Relaxed structures: amorphous Hf55Y45 oxynitride with 32% N

A learned potential made each cell by melting and quenching, and DFT then relaxed it at 0 K.

A cell of the glass, with its volume free (Hf22N20O41Y18), relaxed in r2SCAN+rVV10:
101
Lattice="11.3105 0 0 0 11.3105 0 0 0 11.3105" pbc="T T T"
Y 1.639 6.881 0.048
O 0.509 0.875 0.088
N 8.087 5.696 0.206
Hf 1.044 10.149 0.258
Y 6.867 10.539 0.473
Hf 4.207 1.221 0.55
Y 1.109 3.528 0.559
Hf 6.552 7.374 0.748
N 2.577 8.823 0.66
O 5.858 2.553 0.818
Y 9.52 8.862 0.972
O 10.111 4.321 1.334
O 2.096 5.248 1.312
O 2.653 11.275 1.407
N 3.026 2.567 1.484
O 6.088 5.515 1.687
Y 4.019 4.522 1.888
N 9.331 1.49 2.032
N 5.929 8.907 1.999
Hf 3.952 9.557 2.083
O 11.132 9.918 2.184
O 5.268 0.331 2.313
Hf 8.396 5.475 2.254
O 8.191 10.431 2.34
Y 7.103 1.685 2.54
N 8.345 7.477 2.48
O 0.697 2.752 2.751
Hf 2.14 1.33 2.906
O 7.603 3.685 2.953
Hf 10.107 3.075 3.064
N 3.296 7.951 3.221
Hf 9.958 11.272 3.384
Hf 7.324 8.913 3.553
Y 1.371 8.964 3.85
O 3.161 10.661 3.783
O 0.621 0.341 4.052
O 4.037 4.869 4.096
N 9.493 4.728 4.226
Hf 4.321 6.815 4.445
Hf 4.855 0.426 4.488
O 3.268 1.887 4.549
O 0.044 7.382 4.545
N 9.254 1.774 4.761
N 6.383 1.862 4.833
O 6.089 7.705 4.772
O 6.282 10.355 4.793
N 9.021 10.142 4.895
Hf 7.806 3.53 5.054
Hf 10.617 5.836 5.539
O 6.388 4.762 5.74
Hf 7.843 0.262 5.818
Y 1.989 0.233 5.913
Y 4.614 3.491 5.856
O 3.51 7.456 6.149
N 1.246 9.518 6.098
Y 10.372 8.793 6.196
O 9.104 6.852 6.25
O 4.185 11.261 6.33
Y 5.42 8.956 6.55
O 0.156 4.33 6.627
Y 10.369 2.362 6.778
O 8.432 3.643 7.079
O 0.918 1.379 7.375
Y 7.547 5.818 7.437
Hf 2.207 8.277 7.413
O 6.802 10.392 7.367
N 0.466 7.106 7.52
N 8.749 0.964 7.636
O 3.605 4.574 7.652
N 5.487 2.34 7.826
O 5.907 7.195 7.831
O 9.681 8.93 8.235
O 3.92 9.433 8.192
Y 1.449 5.086 8.279
Y 5.006 0.239 8.507
Hf 7.433 2.374 8.523
Y 8.351 10.425 8.938
O 9.175 5.955 8.987
O 6.234 4.674 9.089
Hf 4.174 3.345 9.205
Hf 4.707 6.316 9.2
Hf 10.579 7.41 9.157
N 2.759 7.117 9.271
Y 1.473 1.347 9.471
O 2.142 3.529 9.689
O 1.894 10.361 9.748
O 6.843 0.596 9.781
N 3.721 1.462 9.897
O 10.896 3.008 10.069
O 0.189 5.651 10.178
Hf 3.643 9.008 10.208
N 8.156 3.146 10.327
Hf 9.621 4.656 10.497
N 5.099 7.554 10.68
O 4.497 4.663 10.778
N 11.222 8.398 10.925
O 7.673 8.699 10.981
O 9.136 10.771 10.989
Hf 6.601 4.279 11.132
O 4.751 10.484 11.117
Y 9.679 1.492 11.179

A cell of the glass, with its volume free (Hf22N19O41Y17), relaxed in r2SCAN+rVV10:
99
Lattice="11.08 0 0 0 11.08 0 0 0 11.08" pbc="T T T"
O 10.588 5.171 0.048
O 9.569 2.318 0.446
O 1.167 0.969 0.559
N 5.967 3.53 0.829
Y 0.709 3.43 0.868
Hf 5.385 10.657 1.049
N 2.891 4.191 1.284
O 3.2 10.249 1.325
Hf 7.56 2.23 1.405
Y 9.263 6.308 1.446
O 3.961 6.821 1.42
O 0.49 8.982 1.414
N 7.095 9.594 1.35
Hf 2.412 8.235 1.484
Hf 4.267 2.665 1.729
O 7.082 6.745 1.729
Y 9.143 10.494 1.734
O 8.412 4.104 2.114
O 5.725 1.257 2.328
O 9.147 8.393 2.534
Y 1.645 0.119 2.626
N 1.459 6.557 2.606
O 0.145 3.467 2.936
Y 6.659 4.935 2.987
Hf 3.257 5.519 2.97
N 8.285 1.174 3.12
Hf 7.126 8.458 3.089
O 2.999 1.708 3.179
N 5.23 9.714 3.333
O 4.705 3.981 3.429
O 2.248 9.089 3.433
Y 11.077 8.218 3.529
O 10.796 10.578 3.452
O 9.832 6.163 3.648
Hf 6.506 0.316 3.985
Y 9.303 3.033 3.953
Hf 0.537 5.134 3.99
O 6.972 6.752 4.414
O 3.98 6.946 4.557
N 7.772 9.771 4.609
N 2.418 4.634 4.712
Hf 3.879 9.096 4.669
Y 3.574 2.555 5.028
O 7.625 4.086 5.001
Y 9.601 10.966 5.245
O 0.724 6.845 5.386
N 5.677 1.393 5.506
O 10.496 4.332 5.472
Y 8.896 5.799 5.748
O 3.239 10.717 5.728
O 9.565 1.915 5.851
Hf 5.603 6.809 5.852
Hf 2.565 6.014 6.308
N 5.443 8.735 6.306
O 0.316 10.033 6.35
O 1.791 1.816 6.598
N 9.349 7.899 6.646
Hf 7.617 8.994 6.704
Y 7.497 2.218 6.875
Hf 0.362 8.092 6.912
O 8.029 10.928 7.011
O 4.507 5.586 7.06
N 2.43 7.96 7.132
Y 5.128 10.941 7.105
Y 11.042 3.093 7.182
O 7.104 6.446 7.231
Hf 1.856 11.031 7.194
O 1.511 4.909 7.527
N 9.768 5.172 8.186
N 6.199 1.064 8.48
O 3.379 10.629 8.528
O 6.968 3.608 8.597
Hf 5.976 5.324 8.637
N 9.193 1.744 8.665
Hf 8.917 7.081 8.748
O 11.047 7.501 8.821
N 7.637 8.953 8.826
Y 3.601 8.229 9.038
O 0.923 11.014 9.127
Hf 7.876 0.044 9.221
Hf 0.542 5.308 9.278
O 4.548 4.091 9.52
N 0.461 3.218 9.575
Y 8.863 3.879 9.822
O 5.053 6.718 9.837
O 7.562 5.908 9.852
Hf 10.653 1.349 9.997
Hf 5.638 2.274 10.004
O 2.295 6.217 10.04
Y 11.007 9.037 10.396
O 2.191 8.921 10.537
O 4.952 9.453 10.545
Hf 2.695 11.058 10.528
O 9.596 10.682 10.594
O 9.243 7.705 10.735
Y 6.745 7.999 10.837
Hf 3.799 5.35 10.921
N 7.045 0.939 10.995
N 4.108 1.354 11.074

A cell of the glass, with its volume free (Hf21N19O42Y19), relaxed in r2SCAN+rVV10:
101
Lattice="11.1851 0 0 0 11.1851 0 0 0 11.1851" pbc="T T T"
Hf 9.432 9.242 0.032
O 5.001 8.284 0.208
Hf 6.965 4.16 0.314
Y 1.348 3.837 0.472
N 2.211 8.731 0.475
O 7.365 2.201 0.674
N 2.653 5.959 0.834
O 1.941 0.221 0.919
O 10.671 10.696 0.873
O 8.681 4.476 1.255
Y 6.959 7.296 1.376
O 10.855 8.024 1.44
Hf 3.651 1.073 1.711
Hf 3.621 7.785 1.667
Y 9.353 2.375 1.758
N 3.086 2.986 1.786
Hf 1.032 9.72 1.84
O 8.398 9.199 1.944
N 6.062 5.146 1.964
Y 10.238 5.676 2.014
O 0.062 3.775 2.333
Hf 4.173 4.613 2.565
O 5.662 8.464 2.784
O 5.239 0.603 2.932
O 8.37 6.627 3.018
N 2.735 8.981 3.215
N 3.632 6.401 3.355
Hf 9.651 8.393 3.362
O 7.945 3.042 3.539
O 2.685 0.801 3.607
N 10.151 1.434 3.673
Y 6.733 10.278 3.663
Y 0.987 2.368 3.846
Hf 7.074 4.792 3.846
N 0.138 9.693 3.757
O 10.869 6.62 4.133
N 5.055 3.827 4.24
Hf 5.048 7.507 4.466
Y 1.852 7.084 4.61
N 8.658 9.487 4.719
Hf 2.151 10.257 4.689
Y 4.466 1.625 4.817
Hf 10.169 11.001 4.974
Hf 9.318 2.773 5.052
O 6.418 6.304 5.176
O 8.754 4.826 5.259
O 0.902 0.576 5.447
N 0.024 3.523 5.495
O 5.841 9.112 5.456
O 6.174 0.666 5.662
Hf 10.533 5.544 5.902
O 3.756 6.979 5.872
O 3.543 10.907 6.137
Y 4.432 4.744 6.195
O 1.609 8.733 6.186
N 8.864 1.197 6.261
O 1.413 5.692 6.389
Y 7.905 8.021 6.38
O 3.258 2.828 6.871
N 6.362 3.73 7.014
O 10.627 10.224 6.959
N 9.992 7.195 7.1
Hf 5.52 10.335 7.111
Hf 7.013 1.863 7.161
Y 1.551 0.192 7.493
Y 1.24 3.697 7.494
Y 3.204 7.8 7.741
Hf 0.111 8.575 7.801
N 7.491 9.831 7.752
Hf 9.112 11.152 8.056
O 10.438 4.489 8.15
O 4.688 5.839 8.165
O 7.472 6.745 8.208
O 5.528 0.912 8.288
N 11.135 1.564 8.448
Hf 6.534 5.002 8.602
N 4.709 9.185 8.576
O 1.795 9.464 8.682
N 8.157 1.604 8.917
Y 3.924 2.239 9.136
Hf 9.78 2.857 9.279
Y 9.512 6.228 9.282
O 2.205 6.715 9.3
O 2.336 0.753 9.492
O 2.462 3.803 9.64
Y 6.539 8.319 9.593
O 10.224 10.435 9.623
O 8.19 4.39 9.73
O 10.821 7.982 9.757
O 5.464 3.596 10.006
Y 3.904 5.481 10.212
Y 3.401 10.02 10.263
Y 6.691 0.761 10.429
Hf 0.41 0.634 10.465
O 6.176 5.992 10.545
O 7.64 10.036 10.668
Hf 1.183 7.11 10.947
O 8.431 7.477 10.891
O 4.552 0.698 11.064
N 10.731 2.347 11.055
O 11.056 5.525 11.108

A cell of the glass, with its volume free (Hf22N19O41Y17), relaxed in r2SCAN+rVV10:
99
Lattice="11.1623 0 0 0 11.1623 0 0 0 11.1623" pbc="T T T"
Hf 5.526 2.435 0.386
Hf 4.416 10.515 0.441
N 1.8 3.301 0.497
Y 3.998 5.575 0.51
O 10.06 4.356 0.869
Y 8.65 2.615 1.038
O 2.167 6.355 0.993
O 0.217 9.775 0.957
O 9.415 0.634 1.123
O 10.627 7.05 1.052
O 8.339 8.537 1.093
N 2.932 9.327 1.086
N 5.884 9.598 1.44
Y 8.605 6.123 1.692
O 6.638 1.332 1.763
O 3.594 0.722 1.979
N 4.506 3.576 1.96
O 5.468 6.393 2.006
Y 7.921 10.562 2.001
Hf 1.677 10.698 2.075
Hf 2.624 2.634 2.225
Y 0.666 5.31 2.175
N 7.562 4.193 2.538
Hf 10.628 8.445 2.58
Y 4.779 8.31 2.977
O 1.126 1.356 3.065
Hf 5.682 4.722 3.092
O 9.483 9.897 3.47
Y 5.381 0.734 3.601
O 1.811 3.891 3.554
O 9.043 7.305 3.607
N 1.046 9.648 3.565
O 10.296 4.375 3.695
N 0.503 7.017 3.656
Hf 8.486 3.591 4.274
O 3.49 7.098 4.256
O 6.338 7.928 4.511
O 4.308 10.022 4.64
N 7.131 10.615 4.642
N 9.548 1.847 4.746
Hf 0.363 2.805 4.68
Hf 1.852 8.063 4.731
Hf 8.234 8.803 4.744
O 6.782 2.406 4.848
O 4.128 1.845 4.894
O 5.25 4.737 5.041
Y 10.897 10.87 5.045
Y 10.406 6.101 5.287
O 8.378 5.109 5.487
Hf 7.901 0.962 5.912
Y 2.956 0.338 6.108
N 0.962 1.403 6.069
Hf 5.607 9.233 6.092
O 9.796 9.236 6.141
O 0.19 4.231 6.204
Y 3.656 5.874 6.223
O 1.444 9.656 6.214
Hf 5.33 2.891 6.373
N 1.514 6.858 6.387
Y 6.831 6.15 6.548
O 7.595 8.276 6.635
N 4.9 7.51 7.055
O 6.739 10.494 7.339
N 9.373 0.561 7.412
N 6.757 1.887 7.518
O 5.484 4.568 7.525
O 4.192 10.09 7.511
N 4.026 1.731 7.575
O 10.508 6.768 7.556
Hf 0.692 8.442 7.645
Hf 0.894 5.255 7.811
Hf 0.047 1.508 7.947
Hf 8.559 9.671 7.948
O 2.834 4.922 8.041
O 8.017 5.653 8.286
Hf 5.28 0.425 8.499
O 0.997 3.227 8.665
Hf 4.13 8.265 8.775
O 0.853 0.146 9.014
N 2.127 8.084 9.035
Hf 8.198 1.694 9.058
O 10.298 8.992 9.054
Y 3.15 2.943 9.216
O 7.72 8.414 9.338
Y 6.485 4.882 9.523
Y 9.364 6.806 9.476
O 0.076 5.482 9.708
O 8.135 11.002 9.723
N 10.042 2.109 9.885
O 5.225 9.626 9.903
O 5.049 6.979 10.202
N 4.569 1.128 10.349
O 4.652 3.98 10.388
N 7.225 2.902 10.496
Hf 0.115 3.641 10.542
Y 10.324 10.914 10.491
O 7.571 6.287 10.98
Hf 6.695 8.23 11.003
Y 1.386 8.041 11.139

A cell of the glass, with its volume free (Hf22N20O41Y18), relaxed in r2SCAN+rVV10:
101
Lattice="11.2423 0 0 0 11.2423 0 0 0 11.2423" pbc="T T T"
Hf 8.627 1.094 0.012
N 3.617 10.601 0.222
N 7.515 2.973 0.497
O 4.666 2.733 0.571
O 10.131 2.324 0.734
Hf 0.259 6.623 0.731
N 4.768 5.599 0.837
O 9.425 10.619 0.755
N 6.992 8.629 1.002
Hf 9.084 4.164 1.087
Y 0.205 9.76 1.597
Hf 5.98 3.787 1.722
Hf 3.039 6.593 1.721
Y 2.836 3.174 1.855
O 1.662 5.264 2.15
N 2.042 8.451 2.056
O 1.217 0.351 2.159
N 7.525 5.2 2.204
Y 6.237 7.028 2.209
Hf 3.19 10.785 2.18
Hf 8.239 9.521 2.323
Hf 11.028 1.871 2.505
O 10.681 6.533 2.581
N 3.834 1.264 3.052
N 9.727 3.68 3.053
N 10.121 9.277 3.241
O 4.293 9.525 3.285
O 7.367 10.981 3.291
N 1.162 2.989 3.382
O 4.413 3.996 3.407
O 4.227 6.729 3.431
O 6.692 2.934 3.622
Hf 0.201 4.832 3.705
O 7.339 8.236 3.819
O 10.049 0.95 3.924
Hf 8.143 4.575 4.053
Hf 10.698 7.665 4.355
Y 2.841 8.285 4.397
Y 7.958 1.403 4.563
Hf 4.811 2.094 4.554
Y 5.864 9.926 4.639
O 1.167 6.551 4.693
N 9.462 5.975 4.907
Hf 4.437 5.315 4.989
O 6.538 5.745 5.245
O 0.94 9.085 5.327
Y 10.417 10.554 5.313
Y 1.482 2.424 5.502
N 5.948 0.696 5.584
O 0.14 4.144 5.642
O 2.779 4.407 5.824
Hf 7.951 7.319 5.755
O 9.462 8.614 5.862
O 3.782 6.951 6.012
O 3.511 1.767 6.137
O 8.228 3.407 6.067
O 3.736 9.808 6.157
O 0.796 0.489 6.282
O 5.188 3.887 6.384
O 8.857 0.514 6.484
O 6.588 8.705 6.473
Hf 9.928 4.806 6.856
Y 1.781 6.191 6.971
Hf 1.811 9.946 7.048
Hf 4.715 0.482 7.443
Hf 6.658 4.929 7.435
N 8.307 6.13 7.481
Hf 3.47 3.412 7.656
Y 4.665 8.182 7.684
Hf 8.36 2.091 7.8
Y 7.644 10.258 7.804
O 1.573 2.699 8.05
O 2.275 8.236 8.043
O 10.133 3.077 8.077
N 11.124 5.846 8.102
O 11.173 10.036 8.056
O 6.675 1.028 8.163
Y 0.126 1.097 8.362
O 2.731 11.082 8.396
O 5.481 6.113 8.488
O 5.503 10.069 8.522
O 7.231 3.554 8.73
N 2.893 5.034 8.729
N 4.26 1.976 8.821
O 8.697 8.92 9.137
N 9.229 0.715 9.342
Y 9.537 6.833 9.33
Y 0.894 4.321 9.663
Hf 10.243 9.982 9.903
O 4.298 8.048 9.957
Y 5.999 2.225 10.126
Hf 4.041 6.04 10.135
Y 2.73 1.099 10.313
Y 2.225 8.872 10.314
O 0.748 11.075 10.343
N 11.044 8.342 10.911
Y 5.647 9.739 10.851
O 6.794 0.348 10.962
N 10.277 5.327 11.012
N 2.179 6.559 11.013
O 1.746 2.871 11.185

A cell of the glass, with its volume free (Hf22N20O41Y18), relaxed in r2SCAN+rVV10:
101
Lattice="11.1142 0 0 0 11.1142 0 0 0 11.1142" pbc="T T T"
Hf 9.711 3.845 0.032
Y 7.448 6.215 0.047
Hf 3.843 10.687 0.345
Y 1.103 5.722 0.405
Hf 9.311 0.678 0.502
O 2.64 3.911 0.474
N 8.197 8.386 0.525
Y 6.439 1.865 0.595
O 9.638 5.823 0.578
Hf 1.154 9.183 0.578
N 4.989 8.957 0.985
N 2.584 7.372 1.085
O 8.553 2.655 1.254
O 0.042 3.924 1.477
O 5.549 5.895 1.486
Y 1.219 2.107 1.555
O 4.752 0.75 1.661
N 7.775 0.049 1.832
Hf 4.251 4.207 1.778
Hf 9.689 7.485 1.814
Hf 6.929 9.338 1.827
O 2.364 10.369 1.778
O 10.606 0.816 2.298
O 0.032 9.053 2.276
Hf 4.089 7.391 2.366
N 5.844 3.075 2.58
N 8.214 6.171 2.651
O 0.1 6.404 2.68
O 2.967 2.695 2.885
Hf 6.689 4.939 3.238
O 8.68 8.832 3.159
Y 8.087 1.722 3.36
Hf 10.058 4.884 3.385
N 3.986 5.348 3.466
Hf 10.024 10.304 3.501
Hf 4.639 1.529 3.57
O 6.001 8.596 3.636
Y 2.049 9.785 3.866
O 3.08 7.988 4.048
O 0.47 3.574 4.05
N 8.304 3.775 4.165
O 3.878 10.824 4.447
N 6.382 0.773 4.532
Hf 2.492 3.872 4.62
Y 8.025 7.486 4.742
O 9.473 0.713 4.848
O 6.49 5.815 5.026
N 11.077 9.471 5.021
N 9.763 5.982 5.091
Hf 5.729 9.946 5.126
N 4.285 2.655 5.359
Y 4.215 6.613 5.532
Y 0.55 7.178 5.486
O 2.179 5.64 5.629
Y 10.784 2.434 5.853
O 7.563 9.303 5.928
Hf 8.158 4.699 5.983
Hf 6.122 1.81 6.246
N 1.685 3.064 6.384
O 5.032 8.539 6.44
Y 9.418 10.419 6.761
Hf 3.19 1.881 7.006
O 9.635 3.883 7.147
O 7.975 6.331 7.12
O 2.171 8.179 7.057
N 5.032 0.425 7.218
O 6.884 3.503 7.163
O 7.647 0.864 7.346
O 4.305 5.714 7.478
O 2.14 0.276 7.571
O 10.405 1.106 7.633
O 0.164 6.461 7.648
Y 3.574 9.777 7.738
Y 2.174 4.966 7.816
Y 6.743 7.898 8.025
O 10.722 9.312 8.332
N 3.6 3.213 8.489
Y 8.763 2.272 8.606
Hf 9.613 5.536 8.558
O 7.978 9.626 8.623
Y 5.642 4.531 8.718
Hf 1.128 7.963 8.734
Hf 6.46 11.06 8.855
O 5.289 9.33 9.125
Y 0.71 0.371 9.283
O 8.715 7.13 9.343
O 2.273 6.413 9.547
O 5.891 6.543 9.621
N 8.219 4.339 9.729
O 11.077 4.689 9.707
N 2.407 9.352 9.902
Hf 9.372 8.947 9.984
N 7.786 0.883 10.145
O 4.959 0.852 10.163
Hf 3.559 2.51 10.32
Y 4.052 7.629 10.345
O 10.406 2.026 10.405
O 0.005 7.729 10.713
N 2.236 1.09 10.871
O 5.232 3.601 10.917
N 10.62 10.358 10.917
